Relaxed point defects in BaGe4O9 (P321)

Each is one defect in a periodic cell, named by the atoms that it adds and removes. Nearby atoms may have rearranged, and its site needn't be the most stable one. Unless it was free, the lattice is the bulk crystal's, which may come from another functional.

Ge in place of one Ba atom (Ba5Ge25O54, charge +1, atomic moments summing to 0.8 μB), loosely relaxed in r2SCAN:
84
Lattice="0 0 -9.5098 5.8247 -10.0887 0 -5.8247 -10.0887 0" pbc="T T T"
Ba -1.95 -16.771 -9.49
Ge 5.64 -10.101 -9.47
Ba -1.982 -3.435 -9.458
Ge -0.037 -13.345 -9.004
O 0.026 -8.302 -8.969
O -1.323 -6 -9.041
O 1.351 -5.938 -9.02
O -4.351 -10.801 -8.457
O -0.167 -18.703 -8.382
O 4.591 -11.043 -8.296
O -3.306 -7.984 -8.148
O 0.698 -3.267 -8.096
O 1.387 -12.641 -8
O 2.722 -8.991 -7.989
O -0.16 -14.867 -7.868
O -1.315 -12.497 -7.915
Ge -2.108 -6.749 -7.672
Ge 1.019 -8.544 -7.567
Ge 1.144 -4.953 -7.588
O -2.947 -14.987 -7.173
Ge -4.752 -8.272 -7.161
O -3.035 -5.255 -7.249
Ge -4.702 -11.981 -7.054
Ge 3.727 -10.118 -7.04
O 0.274 -9.979 -6.849
Ge 1.097 -15.263 -6.701
Ge -2.031 -13.533 -6.676
Ge 1.022 -11.57 -6.651
O -1.259 -7.553 -6.364
O 1.413 -7.231 -6.438
O -0.118 -5.089 -6.362
O 0.551 -16.915 -6.26
O -3.244 -12.31 -6.114
O 2.724 -11.281 -6.126
O -4.369 -9.483 -5.938
O -0.109 -1.515 -5.855
O 4.598 -9.204 -5.804
O -1.307 -14.312 -5.278
O 1.369 -14.265 -5.29
O -0.052 -12.021 -5.343
Ge 0.018 -6.641 -5.304
Ba 3.867 -13.457 -4.771
Ge -5.733 -10.039 -4.775
Ba -1.819 -10.047 -4.815
Ba 3.876 -6.746 -4.756
O 0.07 -8.179 -4.276
Ge 0.005 -13.514 -4.23
O -1.313 -5.887 -4.234
O 1.373 -5.874 -4.24
O -0.086 -18.635 -3.613
O -4.337 -10.651 -3.634
O 4.781 -11.032 -3.488
O 2.726 -8.999 -3.371
O -3.205 -7.895 -3.325
O 0.53 -3.241 -3.322
O 1.383 -12.826 -3.161
O -1.304 -12.582 -3.189
O -0.109 -15.048 -3.13
Ge 1.024 -8.561 -2.858
Ge -2.005 -6.637 -2.808
Ge 1.077 -4.884 -2.831
O 0.228 -10.125 -2.614
Ge 0.77 -1.704 -2.504
Ge 3.706 -10.098 -2.387
Ge -4.665 -8.252 -2.403
O -3.072 -14.818 -2.287
O -2.955 -5.204 -2.301
Ge 0.965 -11.59 -1.962
Ge 1.131 -15.268 -1.898
Ge -2.099 -13.394 -1.87
O -1.124 -7.672 -1.701
O 1.494 -7.418 -1.598
O -0.154 -5.24 -1.637
O 2.664 -11.212 -1.457
O 0.699 -16.951 -1.384
O -3.363 -12.062 -1.422
O -4.373 -9.526 -1.077
O 4.577 -9.178 -1.137
O -0.174 -1.551 -1.02
O -0.149 -11.887 -0.644
O -1.392 -14.179 -0.484
O 1.289 -14.178 -0.535
Ge 0.044 -6.8 -0.528
Ge -3.063 -10.613 -0.265
